Relaxed structures: amorphous Co35Fe32Ta20Hf13

A learned potential made each cell by melting and quenching, and DFT then relaxed it at 0 K.

A cell of the glass, with its volume free (Co34Fe31Hf13Ta20), relaxed in r2SCAN:
98
Lattice="11.0793 0 0 0 11.0793 0 0 0 11.0793" pbc="T T T"
Fe 7.45 5.929 0.063
Hf 7.762 1.677 0.38
Ta 2.239 7.436 0.393
Fe 9.458 4.104 0.571
Fe 0.949 4.938 0.632
Fe 5.14 9.264 0.59
Fe 10.609 1.914 0.909
Ta 9.095 8.537 0.896
Co 3.292 5.006 1.101
Co 7.238 10.076 1.172
Fe 11.035 6.932 1.296
Hf 0.49 9.959 1.535
Fe 2.034 1.075 1.559
Fe 6.682 7.527 1.802
Co 3.725 2.835 1.931
Fe 7.606 4.269 1.879
Fe 3.217 9.639 1.907
Co 8.836 6.358 2.013
Fe 5.95 2.612 2.12
Fe 9.169 0.036 2.201
Co 4.087 7.384 2.209
Co 1.491 3.41 2.385
Co 4.131 0.565 2.514
Hf 5.362 5.245 2.667
Fe 1.793 5.909 2.724
Fe 8.778 2.401 2.753
Ta 10.45 4.55 3.009
Co 5.414 9.235 2.998
Hf 6.564 0.439 3.139
Co 1.753 8.186 3.153
Ta 0.04 1.506 3.469
Ta 7.996 9.044 3.71
Fe 1.845 10.548 3.65
Co 2.529 1.658 4.003
Hf 10.487 7.533 3.999
Co 10.615 10.094 4.002
Co 4.815 2.262 4.24
Ta 3.199 4.18 4.206
Ta 7.944 5.956 4.235
Ta 7.047 3.237 4.484
Fe 5.925 7.596 4.525
Ta 3.522 7.124 4.768
Hf 4.157 10.488 4.911
Ta 8.671 0.652 4.962
Fe 9.422 3.245 5.047
Fe 1.268 5.954 5.127
Fe 5.514 5.248 5.446
Ta 0.913 3.315 5.486
Co 1.553 8.767 5.465
Co 10.039 5.419 5.67
Co 6.245 1.092 5.767
Co 6.578 9.676 5.77
Ta 1.415 0.263 6.096
Co 3.431 2.003 6.294
Fe 10.224 9.624 6.251
Ta 8.34 7.745 6.369
Co 10.369 1.374 6.568
Fe 3.257 4.562 6.745
Co 7.624 5.025 6.726
Co 11.034 7.397 6.782
Co 8.04 2.416 6.983
Co 3.715 9.125 6.989
Ta 5.637 3.184 7.063
Fe 2.327 6.866 7.153
Fe 10.019 3.565 7.378
Co 0.843 5.073 7.419
Hf 5.093 6.952 7.415
Ta 5.112 0.232 7.729
Hf 8.186 11.056 7.77
Fe 9.719 5.904 8.027
Ta 1.493 2.369 8.094
Co 6.578 8.957 8.072
Ta 1.414 9.133 8.159
Co 2.784 0.171 8.399
Co 10.833 10.878 8.352
Fe 7.478 6.656 8.689
Co 5.629 4.922 8.812
Ta 9.503 8.495 8.818
Co 3.934 2.562 8.884
Co 6.491 1.897 9.137
Hf 8.037 4.015 9.205
Co 3.141 7.647 9.176
Fe 9.681 1.809 9.268
Co 0.659 6.736 9.336
Hf 2.858 5.045 9.351
Fe 4.606 9.355 9.361
Ta 11.044 4.052 9.693
Fe 6.782 10.665 9.956
Ta 1.029 0.58 10.254
Co 9.657 6.3 10.444
Fe 7.166 8.385 10.364
Co 0.167 8.912 10.415
Fe 9.426 10.765 10.594
Hf 5.043 6.759 10.684
Co 2.621 9.807 10.666
Hf 4.376 0.74 10.902
Fe 2.365 2.892 10.948
Hf 5.307 3.679 10.914

A cell of the glass, with its volume free (Co36Fe33Hf13Ta20), relaxed in r2SCAN:
102
Lattice="11.1999 0 0 0 11.1999 0 0 0 11.1999" pbc="T T T"
Ta 0.732 2.031 0.013
Hf 5.627 2.614 0.035
Fe 3.056 3.939 0.118
Ta 8.974 7.349 0.296
Ta 0.87 6.488 0.359
Co 10.915 8.908 0.413
Co 7.017 0.235 0.629
Co 3.236 1.389 0.639
Ta 8.128 4.428 0.591
Co 5.204 4.973 1.092
Hf 1.681 10.56 1.09
Co 1.05 4.176 1.386
Co 4.448 10.212 1.38
Co 2.408 8.097 1.493
Hf 9.854 0.008 1.616
Co 10.109 2.932 1.6
Fe 7.912 2.106 1.679
Fe 3.188 5.751 1.856
Ta 4.816 7.738 1.871
Fe 5.304 1.065 2.068
Ta 7.083 9.46 2.085
Co 0.994 1.628 2.423
Ta 10.041 5.682 2.485
Co 6.212 3.437 2.604
Hf 7.147 6.208 2.566
Co 9.076 8.236 2.581
Hf 3.378 3.225 2.695
Fe 3.022 0.642 3.04
Fe 1.269 5.924 2.97
Hf 0.29 8.566 3.009
Co 8.458 3.784 3.449
Fe 2.83 9.575 3.454
Fe 9.705 1.78 3.736
Co 4.897 5.346 3.697
Hf 7.262 0.948 3.802
Co 9.334 10.279 3.809
Fe 5.093 10.384 3.808
Hf 0.296 3.586 3.961
Ta 3.187 7.231 4.206
Co 5.983 7.628 4.278
Ta 0.427 0.1 4.434
Co 4.649 1.68 4.365
Co 8.942 7.203 4.608
Fe 7.265 9.579 4.786
Co 2.109 2.141 4.899
Co 5.931 3.433 4.906
Fe 2.761 4.789 4.948
Ta 0.348 6.653 5.163
Co 9.943 4.834 5.492
Ta 7.566 5.306 5.49
Co 1.602 9.056 5.523
Co 8.308 2.742 5.621
Ta 3.113 11.187 5.645
Co 8.83 0.367 5.813
Ta 4.727 8.984 6.031
Hf 9.797 9.102 6.031
Fe 5.023 5.609 6.176
Fe 10.559 1.843 6.289
Ta 5.878 0.643 6.409
Fe 7.064 7.71 6.48
Ta 3.929 2.857 6.649
Fe 1.018 3.555 6.618
Co 2.676 7.131 6.6
Co 7.388 10.094 7.081
Co 6.549 3.53 7.18
Fe 9.402 6.688 7.194
Fe 0.543 5.71 7.349
Fe 1.812 1.575 7.399
Fe 2.912 5.045 7.356
Fe 0.591 8.052 7.544
Ta 0.718 10.619 7.548
Fe 8.032 1.713 7.767
Hf 9.518 4.057 7.931
Co 2.837 9.2 7.87
Fe 6.927 5.837 7.98
Co 3.874 0.195 8.081
Ta 4.753 7.21 8.268
Fe 9.305 10.94 8.289
Fe 5.48 9.721 8.469
Fe 11.062 1.837 8.721
Fe 5.61 1.919 8.674
Ta 7.825 8.361 8.871
Ta 4.665 4.522 9.075
Fe 2.124 6.912 9.074
Co 10.204 8.891 9.079
Hf 1.306 4.283 9.337
Fe 7.052 0.014 9.366
Fe 7.187 3.835 9.415
Fe 10.711 6.571 9.388
Fe 3.244 2.268 9.489
Co 8.511 5.826 9.604
Fe 2.092 0.113 9.673
Co 1.235 8.998 9.861
Fe 10.929 10.97 10.236
Co 4.829 0.259 10.444
Hf 8.908 1.794 10.381
Hf 3.711 8.948 10.432
Ta 6.224 6.599 10.72
Co 8.705 10.001 10.724
Co 10.396 4.521 10.849
Co 3.574 6.285 10.794
Co 6.308 9.208 10.821

A cell of the glass, with its volume free (Co34Fe31Hf13Ta20), relaxed in r2SCAN:
98
Lattice="11.0828 0 0 0 11.0828 0 0 0 11.0828" pbc="T T T"
Fe 5.178 1.326 0.039
Co 4.228 5.303 0.113
Co 0.773 10.511 0.219
Fe 7.612 10.74 0.27
Hf 3.063 3.027 0.541
Co 3.095 0.33 0.902
Fe 0.888 1.583 1.017
Ta 7.572 1.943 1.129
Co 7.075 8.296 1.23
Fe 9.957 2.895 1.289
Fe 5.563 3.767 1.313
Co 2.867 9.043 1.322
Co 5.267 10.385 1.297
Co 8.034 4.415 1.419
Ta 10.74 5.628 1.369
Fe 9.749 0.318 1.68
Ta 2.826 6.391 1.984
Ta 9.686 8.705 2.134
Co 1.138 3.679 2.223
Fe 8.412 6.485 2.23
Co 4.809 1.712 2.343
Ta 5.811 6.047 2.409
Co 0.799 7.722 2.569
Ta 1.094 10.431 2.612
Fe 5.009 8.47 2.698
Co 2.367 1.74 2.955
Co 3.651 4.088 2.998
Hf 7.187 10.411 3.062
Fe 0.021 1.682 3.359
Co 8.488 1.546 3.6
Ta 4.011 10.755 3.562
Hf 6.43 3.321 3.713
Hf 9.658 3.867 3.693
Fe 2.757 8.616 3.683
Co 1.243 5.331 3.773
Co 7.211 7.685 3.867
Fe 9.966 10.765 4.14
Co 7.843 5.361 4.345
Fe 4.212 6.789 4.284
Hf 10.149 6.726 4.384
Co 6.022 0.94 4.708
Fe 0.343 8.975 4.793
Co 8.834 8.972 4.795
Ta 3.816 2.286 4.882
Fe 3.147 4.884 5.148
Fe 1.745 7.099 5.207
Hf 1.549 0.248 5.362
Hf 5.535 8.924 5.531
Ta 1.172 3.28 5.557
Co 7.797 2.881 5.712
Ta 9.984 1.763 5.774
Co 2.941 9.049 5.92
Hf 6.167 5.582 6.06
Ta 7.86 0.025 6.169
Fe 4.15 11.061 6.406
Hf 9.262 4.72 6.79
Fe 1.008 5.528 6.817
Co 10.46 7.212 6.81
Fe 10.399 9.965 6.761
Ta 5.735 1.971 6.967
Co 4.252 3.97 6.992
Ta 3.64 6.757 7
Hf 8.11 8.118 6.97
Fe 2.818 1.894 7.396
Fe 0.318 1.017 7.737
Co 6.246 10.205 7.826
Co 2.12 10.599 7.798
Ta 1.337 8.168 7.928
Co 8.883 2.185 7.954
Co 7.013 3.837 8.021
Co 3.979 9.119 8.151
Fe 0.001 3.275 8.251
Fe 5.789 7.73 8.264
Co 8.871 10.553 8.467
Fe 4.181 0.513 8.849
Hf 2.45 4.257 8.785
Fe 7.901 6.079 8.801
Ta 5.263 5.404 8.954
Co 9.9 8.185 8.964
Fe 0.212 10.088 9.132
Co 4.622 2.794 9.223
Ta 10.906 5.884 9.237
Ta 7.073 1.18 9.281
Fe 2.816 6.851 9.579
Co 1.839 1.384 9.664
Ta 7.556 8.669 9.816
Fe 2.672 9.756 10.036
Hf 10.046 1.208 10.144
Ta 8.924 4.004 10.057
Fe 5.526 10.159 10.079
Fe 6.492 3.641 10.367
Co 0.462 3.523 10.647
Co 9.642 9.638 10.922
Fe 9.133 7.003 11.017
Hf 4.768 7.844 11.043
Ta 0.741 7.998 11.043
Co 1.742 5.378 11.056
Fe 6.863 6.05 11.075

A cell of the glass, with its volume free (Co36Fe33Hf13Ta20), relaxed in r2SCAN:
102
Lattice="11.217 0 0 0 11.217 0 0 0 11.217" pbc="T T T"
Co 8.013 4.968 0.184
Ta 0.175 6.383 0.28
Fe 4.255 7.975 0.331
Fe 2.323 1.673 0.663
Hf 6.767 6.964 0.664
Co 3.484 3.797 0.982
Co 8.84 2.715 1.305
Co 4.604 5.793 1.265
Co 9.376 7.745 1.329
Ta 9.083 10.978 1.399
Ta 6.293 3.751 1.522
Co 2.432 9.932 1.546
Fe 0.368 8.756 1.589
Co 4.309 0.186 1.728
Hf 6.106 9.693 1.735
Fe 6.739 1.205 1.782
Fe 1.509 4.892 1.839
Fe 0.376 11.111 1.832
Ta 2.613 7.274 2.09
Hf 0.058 2.535 2.26
Hf 9.287 5.002 2.447
Co 4.468 2.348 2.577
Co 6.857 5.679 2.882
Co 5.175 7.452 2.897
Co 8.533 1.507 3.148
Fe 0.132 6.814 3.064
Fe 7.636 8.102 3.08
Co 9.931 9.21 3.204
Co 2.368 3.341 3.342
Fe 3.919 9.596 3.316
Ta 2.446 0.715 3.448
Ta 4.332 4.891 3.649
Fe 7.955 10.439 3.862
Ta 5.599 0.469 4.028
Ta 10.572 0.238 4.138
Ta 1.455 9.182 4.113
Fe 0.317 4.441 4.174
Co 2.195 5.984 4.238
Hf 6.926 3.284 4.254
Fe 9.341 7.098 4.329
Co 9.784 2.865 4.599
Co 5.869 9.094 4.587
Fe 3.767 7.774 4.817
Co 4.007 2.272 4.927
Fe 0.983 2.1 5.193
Fe 9.275 4.993 5.225
Hf 6.501 6.333 5.215
Co 8.144 1.178 5.372
Co 10.63 8.779 5.426
Fe 8.05 8.696 5.615
Ta 2.412 4.059 5.946
Hf 0.468 6.459 6.013
Hf 3.627 10.62 6.044
Co 0.787 10.963 6.141
Co 5.229 4.045 6.165
Co 5.99 1.678 6.307
Co 6.789 10.596 6.258
Fe 9.311 10.571 6.393
Fe 10.211 1.61 6.616
Co 1.94 8.595 6.601
Co 10.963 3.883 6.659
Ta 8.128 3.476 6.972
Ta 3.441 6.514 7
Fe 3.809 2.099 7.292
Hf 8.893 6.744 7.343
Hf 5.826 8.409 7.337
Fe 6.267 5.463 7.735
Fe 10.613 8.951 7.672
Co 8.119 1.009 7.786
Hf 1.153 2.111 8.206
Fe 3.993 4.394 8.182
Co 6.058 2.886 8.404
Fe 1.661 4.831 8.364
Fe 8.237 9.422 8.398
Co 10.609 0.126 8.479
Ta 1.667 10.186 8.499
Hf 5.748 0.17 8.562
Co 9.838 2.641 8.838
Fe 10.578 4.972 8.779
Ta 0.891 7.259 8.805
Fe 3.508 8.501 8.863
Co 8.182 4.697 9.085
Co 3.256 0.865 9.164
Co 7.22 7.014 9.327
Fe 4.933 6.779 9.382
Fe 8.67 0.068 9.833
Fe 3.188 3.099 9.863
Co 5.883 8.925 10.043
Fe 9.355 6.853 10.084
Ta 5.654 4.544 10.211
Ta 7.733 2.375 10.338
Hf 10.596 9.363 10.415
Ta 2.865 5.856 10.483
Fe 1.054 3.72 10.65
Ta 3.852 10.328 10.723
Ta 10.747 1.372 10.814
Co 1.914 8.414 10.822
Fe 8.056 8.989 10.849
Co 1.371 10.969 10.788
Fe 9.997 4.021 10.929
Co 6.665 11.066 10.966
Ta 4.986 1.799 11.067
